Relaxed surfaces of CdBeSn2As4 (I-4)

Miller indices refer to the conventional cell with roughly a = 5.8 Å, c = 11.8 Å. A slab's termination, or an adsorbate's site, needn't be the most stable one. Unless it was free, the lattice is the bulk crystal's, which may come from another functional.

A (121) slab (20 As, 5 Be, 5 Cd and 10 Sn atoms), relaxed in r2SCAN+rVV10 with the first 15 atoms held:
40
Lattice="7.1652 0 0 -0.0843 10.9078 0 0 0 26.9274" pbc="T T F"
As 4.844 5.467 11.388
Cd 2.36 4.67 11.485
As 3.541 9.568 11.707
Sn 1.138 8.564 12.119
As 2.479 2.183 12.269
Sn 0 1.55 12.754
As 0.938 6.131 13.114
Be 5.943 5.445 13.389
As 0.039 10.137 13.928
Cd 4.721 9.339 14.024
As 5.985 3.329 14.246
Sn 3.583 2.326 14.659
As 4.839 6.852 14.808
Sn 2.36 6.22 15.294
As 3.298 10.8 15.654
As 4.446 4.833 7.416
As 3.486 7.063 7.91
Sn 2.634 3.139 8.216
As 2.89 0.649 8.524
Be 1.488 6.837 8.87
As 0.941 4.765 9.155
Cd 0.482 0.136 9.251
Sn 5.729 3.883 9.613
As 0.11 8.432 9.67
Sn 4.726 7.74 10.141
As 5.721 1.389 10.493
Be 3.513 0.759 10.772
Be 1.153 10.17 15.892
As 2.452 3.885 16.468
Cd 7.013 3.172 16.704
As 0.994 8.001 16.666
As 0.151 0.57 17.324
Sn 5.819 6.874 17.285
Sn 4.806 0.066 17.881
Be 4.072 3.625 18.046
Cd 2.683 8.118 18.516
As 5.917 4.658 18.599
As 5.041 8.644 19.143
As 3.751 1.874 19.419
Sn 1.077 1.777 19.499

A (100) slab (16 As, 4 Be, 4 Cd and 8 Sn atoms), relaxed in r2SCAN+rVV10:
32
Lattice="5.8158 0 0 0 11.7351 0 0 0 26.3165" pbc="T T F"
As 3.763 0.911 7.685
As 2.343 10.818 7.811
Sn 5.503 6.313 8.37
Cd 0.052 11.619 8.756
Sn 3.322 8.519 8.954
Be 3.169 2.557 9.116
As 4.264 4.319 9.893
As 1.507 1.589 10.199
As 1.178 7.573 10.251
As 4.669 10.12 10.566
Cd 2.817 5.904 11.505
Sn 5.696 3.009 11.715
Sn 2.953 11.719 11.727
Be 0.133 8.81 11.843
As 4.515 7.441 12.948
As 1.356 10.212 13.11
As 1.552 4.344 13.207
As 4.209 1.574 13.368
Be 2.775 2.942 14.473
Sn 5.771 5.851 14.589
Sn 3.028 8.876 14.602
Cd 0.091 0.036 14.811
As 4.055 4.253 15.751
As 1.73 1.706 16.065
As 1.401 7.457 16.117
As 4.46 10.186 16.423
Be 5.555 8.424 17.201
Sn 5.402 2.651 17.363
Cd 2.856 5.751 17.561
Sn 3.221 0.445 17.947
As 0.565 4.951 18.505
As 4.961 6.779 18.632

A (121) slab (40 As, 10 Be, 10 Cd and 20 Sn atoms), relaxed in r2SCAN+rVV10 with the first 30 atoms held:
80
Lattice="10.9082 0 0 0.1108 14.33 0 0 0 27.0765" pbc="T T F"
As 5.485 2.279 11.388
As 5.54 9.444 11.388
Cd 4.707 4.769 11.485
Cd 4.762 11.934 11.485
As 9.595 3.55 11.707
As 9.651 10.715 11.707
Sn 8.61 5.961 12.119
Sn 8.666 13.126 12.119
As 2.219 4.669 12.269
As 2.274 11.834 12.269
Sn 1.606 7.153 12.754
Sn 1.661 14.318 12.754
As 6.178 6.18 13.114
As 6.234 13.345 13.114
Be 5.454 1.18 13.389
Be 5.509 8.345 13.389
As 10.192 7.048 13.928
As 10.247 14.213 13.928
Cd 9.358 2.372 14.024
Cd 9.413 9.537 14.024
As 3.338 1.154 14.246
As 3.394 8.319 14.246
Sn 2.353 3.565 14.659
Sn 2.409 10.729 14.659
As 6.87 2.273 14.808
As 6.925 9.438 14.808
Sn 6.257 4.757 15.294
Sn 6.312 11.922 15.294
As 10.83 3.784 15.654
As 10.885 10.949 15.654
As 4.925 9.856 7.483
Sn 3.028 4.04 7.565
As 8.619 3.892 8.045
As 7.134 10.875 7.97
Sn 3.286 11.677 8.36
As 0.78 11.438 8.558
As 0.316 4.336 8.709
Be 7.237 5.563 8.851
Be 6.837 12.867 8.934
As 4.914 5.681 8.969
As 4.79 13.551 9.179
Cd 0.193 6.805 9.306
Cd 0.244 13.838 9.3
Sn 3.744 1.701 9.492
Sn 4.21 8.207 9.539
As 8.522 7.149 9.734
As 8.528 14.162 9.693
Sn 7.84 2.413 10.121
Sn 7.807 9.633 10.179
As 1.677 8.557 10.477
As 1.339 1.441 10.583
Be 0.687 3.635 10.829
Be 0.878 10.761 10.756
Be 10.23 13.107 15.889
Be 10.143 5.914 15.974
As 3.931 4.795 16.321
As 3.979 11.836 16.511
Cd 2.865 0.014 16.558
Cd 3.155 7.369 16.662
As 8.083 13.219 16.716
As 7.948 5.859 16.979
Sn 6.976 1.275 17.248
Sn 6.933 8.307 17.231
As 0.594 7.029 17.387
As 0.509 14.184 17.493
Be 3.883 3.171 17.75
Sn 10.83 2.417 17.929
Sn 10.966 9.539 17.876
Be 3.646 10.216 18.087
As 4.591 1.101 18.405
Cd 8.095 11.505 18.546
As 4.695 8.356 18.597
Cd 6.724 4.24 18.795
As 2.166 3.736 19.01
As 8.642 9.151 19.138
As 8.463 2.214 19.184
Sn 2.093 6.482 19.514
As 1.888 10.525 19.452
Sn 1.89 13.184 19.543
As 4.378 2.997 20.019

A (110) slab (12 As, 3 Be, 3 Cd and 6 Sn atoms), relaxed in r2SCAN+rVV10 with the first 8 atoms held:
24
Lattice="7.1652 0 0 -2.4446 6.7353 0 0 0 24.8766" pbc="T T F"
As 2.237 5.96 11.302
Cd 0 0 11.514
Sn 2.36 3.368 11.514
As -0.119 2.599 11.725
Sn 3.583 0 13.57
As 3.783 2.629 13.566
Be -1.222 3.368 13.57
As -1.265 5.65 13.574
As -0.25 2.655 7.141
As 2.027 6.158 7.335
Sn 6.799 0.193 7.848
Cd 2.072 3.641 7.825
As -0.986 5.996 9.4
Be 1.212 6.711 9.396
As 3.547 2.271 9.451
Sn 5.939 3.369 9.46
As -0.015 2.617 15.363
Sn -0.008 0.023 15.656
Cd 2.514 3.28 15.828
As 2.237 5.922 15.81
Be 3.334 0.286 17.19
Sn 5.586 3.524 17.243
As -1.139 6.083 17.831
As 3.512 2.319 18.126

A (101) slab (12 As, 3 Be, 3 Cd and 6 Sn atoms), relaxed in r2SCAN+rVV10 with the first 10 atoms held:
24
Lattice="5.8158 0 0 -2.9079 6.5486 0 0 0 29.5473" pbc="T T F"
As 1.302 5.97 11.935
Cd 2.908 3.966 12.401
As 1.601 1.829 13.135
Be 2.908 0.046 13.704
As -1.302 4.809 14.278
Sn 0 2.675 15.006
As 4.215 0.673 15.467
Sn 2.908 5.303 16.309
As 1.302 3.388 17.146
Cd 2.908 1.384 17.612
As 1.283 4.254 7.607
Cd 2.897 6.138 7.781
Be 2.604 2.953 8.825
As 1.673 0.935 9.065
Sn 0.1 5.275 9.733
As 4.256 3.312 10.221
Sn -0.017 1.347 11.135
As -1.365 5.772 18.287
Be -0.028 4.098 18.917
As 4.708 2.186 19.495
Sn 2.88 6.456 20.271
Sn 2.436 2.428 20.747
As 0.813 4.924 20.917
As 2.085 0.071 21.905

A (211) slab (20 As, 5 Be, 5 Cd and 10 Sn atoms), relaxed in r2SCAN+rVV10 with the first 15 atoms held:
40
Lattice="7.1652 0 0 0.0843 10.9078 0 0 0 26.5355" pbc="T T F"
Sn 1.222 2.344 10.999
As 5.985 3.351 11.404
Sn 0.084 9.357 11.634
As 4.771 10.149 11.728
Be 6.027 5.463 12.269
As 3.867 6.146 12.551
Cd 4.805 1.569 12.903
As 2.321 2.207 13.392
Sn 3.667 8.582 13.538
As 1.264 9.589 13.944
Sn 2.445 4.688 14.173
As 7.131 5.479 14.267
Be 1.222 0.793 14.808
As 6.227 1.476 15.09
Cd 0.084 7.807 15.443
As 5.961 4.727 7.301
As 4.381 0.646 7.929
Be 0.708 4.27 8.122
Cd 6.747 0.078 8.432
As 3.568 8.211 8.374
Sn 5.602 6.828 8.85
Sn 4.862 2.97 9.014
As 2.415 3.957 9.311
Be 3.864 10.098 9.642
As 1.631 10.782 10.001
Cd 2.644 6.48 10.241
As 0.076 6.86 10.869
As 4.787 8.517 15.811
Sn 6.024 3.889 16.074
As 3.669 4.98 16.512
Sn 4.77 0.015 16.784
As 2.24 0.751 16.809
Be 3.81 7.165 17.276
Cd 2.078 3.21 17.597
As 1.701 7.841 17.601
Sn 6.99 6.443 18.547
As 6.898 3.854 18.554
Sn 1.415 10.146 18.958
As 5.771 10.151 19.137
As 4.951 7.817 19.224
